Relaxed crystal structures

Zr3In2C2 (P-3m1), relaxed in r2SCAN:
{"group": "P-3m1", "cell": {"a": 3.365, "c": 12.951}, "sites": [["Zr", "1a", 0, 0, 0], ["Zr", "2d", "1/3", "2/3", 0.1981], ["C", "2d", "2/3", "1/3", 0.1092], ["In", "2c", 0, 0, 0.3913]]}

Zr3Tl2C2 (P-3m1), relaxed in r2SCAN:
{"group": "P-3m1", "cell": {"a": 3.384, "c": 12.999}, "sites": [["Zr", "1a", 0, 0, 0], ["Zr", "2d", "1/3", "2/3", 0.196], ["C", "2d", "2/3", "1/3", 0.1088], ["Tl", "2c", 0, 0, 0.3893]]}

Zr9Pb2C8 (P-3m1), relaxed in r2SCAN:
{"group": "P-3m1", "cell": {"a": 3.351, "c": 29.727}, "sites": [["Zr", "1a", 0, 0, 0], ["Zr", "2d", "1/3", "2/3", 0.0909], ["Zr", "2d", "2/3", "1/3", 0.1815], ["Zr", "2c", 0, 0, 0.2714], ["Zr", "2d", "1/3", "2/3", 0.3604], ["C", "2d", "2/3", "1/3", 0.0455], ["C", "2c", 0, 0, 0.1367], ["C", "2d", "1/3", "2/3", 0.2283], ["C", "2d", "2/3", "1/3", 0.3213], ["Pb", "2c", 0, 0, 0.4462]]}

Zr6Sn2C5 (P-3m1), relaxed in r2SCAN:
{"group": "P-3m1", "cell": {"a": 3.361, "c": 20.791}, "sites": [["C", "1a", 0, 0, 0], ["Zr", "2d", "2/3", "1/3", 0.0642], ["C", "2d", "1/3", "2/3", 0.1309], ["Zr", "2c", 0, 0, 0.1923], ["C", "2d", "2/3", "1/3", 0.2633], ["Zr", "2d", "1/3", "2/3", 0.3196], ["Sn", "2c", 0, 0, 0.4322]]}

Zr6C5Sb2 (P-3m1), relaxed in r2SCAN:
{"group": "P-3m1", "cell": {"a": 3.351, "c": 22.608}, "sites": [["C", "1a", 0, 0, 0], ["Zr", "2d", "2/3", "1/3", 0.0592], ["C", "2d", "1/3", "2/3", 0.1206], ["Zr", "2c", 0, 0, 0.1772], ["C", "2d", "2/3", "1/3", 0.2426], ["Zr", "2d", "1/3", "2/3", 0.2945], ["Sb", "2c", 0, 0, 0.4021]]}

Zr4Hg2C3 (P-3m1), relaxed in r2SCAN:
{"group": "P-3m1", "cell": {"a": 3.362, "c": 14.969}, "sites": [["C", "1a", 0, 0, 0], ["Zr", "2d", "2/3", "1/3", 0.087], ["C", "2d", "1/3", "2/3", 0.1858], ["Zr", "2c", 0, 0, 0.2618], ["Hg", "2d", "2/3", "1/3", 0.4207]]}

Zr4Hg4C3 (P-3m1), relaxed in r2SCAN:
{"group": "P-3m1", "cell": {"a": 3.371, "c": 19.713}, "sites": [["C", "1a", 0, 0, 0], ["Zr", "2d", "2/3", "1/3", 0.0658], ["C", "2d", "1/3", "2/3", 0.1413], ["Zr", "2c", 0, 0, 0.1979], ["Hg", "2d", "2/3", "1/3", 0.3192], ["Hg", "2d", "1/3", "2/3", 0.4388]]}

Zr8Pb3C7 (P-3m1), relaxed in r2SCAN:
{"group": "P-3m1", "cell": {"a": 3.361, "c": 30.134}, "sites": [["C", "1a", 0, 0, 0], ["Zr", "2d", "2/3", "1/3", 0.0445], ["C", "2d", "1/3", "2/3", 0.0899], ["Zr", "2c", 0, 0, 0.1335], ["C", "2d", "2/3", "1/3", 0.1801], ["Zr", "2d", "1/3", "2/3", 0.222], ["C", "2c", 0, 0, 0.2718], ["Zr", "2d", "2/3", "1/3", 0.3096], ["Pb", "2d", "1/3", "2/3", 0.3969], ["Pb", "1b", 0, 0, 0.5]]}

Zr8Pb3C7 (P-6m2), relaxed in r2SCAN:
{"group": "P-6m2", "cell": {"a": 3.363, "c": 59.759}, "sites": [["Pb", "1a", 0, 0, 0], ["Zr", "2i", "2/3", "1/3", 0.0419], ["C", "2h", "1/3", "2/3", 0.061], ["Zr", "2g", 0, 0, 0.086], ["C", "2i", "2/3", "1/3", 0.1072], ["Zr", "2h", "1/3", "2/3", 0.1306], ["C", "2g", 0, 0, 0.1527], ["Zr", "2i", "2/3", "1/3", 0.1755], ["C", "2h", "1/3", "2/3", 0.198], ["Zr", "2g", 0, 0, 0.2204], ["C", "2i", "2/3", "1/3", 0.2433], ["Zr", "2h", "1/3", "2/3", 0.2653], ["C", "2g", 0, 0, 0.2888], ["Zr", "2i", "2/3", "1/3", 0.3099], ["C", "2h", "1/3", "2/3", 0.335], ["Zr", "2g", 0, 0, 0.354], ["Pb", "2i", "2/3", "1/3", 0.3976], ["Pb", "2h", "1/3", "2/3", 0.448], ["Pb", "1b", 0, 0, 0.5]]}

Zr8Pb3C7 (R-3m), relaxed in r2SCAN:
{"group": "R-3m", "cell": {"a": 3.359, "c": 91.259}, "sites": [["C", "3a", 0, 0, 0], ["Zr", "6c", 0, 0, 0.3186], ["C", "6c", 0, 0, 0.363], ["Zr", "6c", 0, 0, 0.0441], ["C", "6c", 0, 0, 0.2739], ["Zr", "6c", 0, 0, 0.4066], ["C", "6c", 0, 0, 0.0897], ["Zr", "6c", 0, 0, 0.2311], ["Pb", "6c", 0, 0, 0.4642], ["Pb", "3b", 0, 0, 0.5]]}
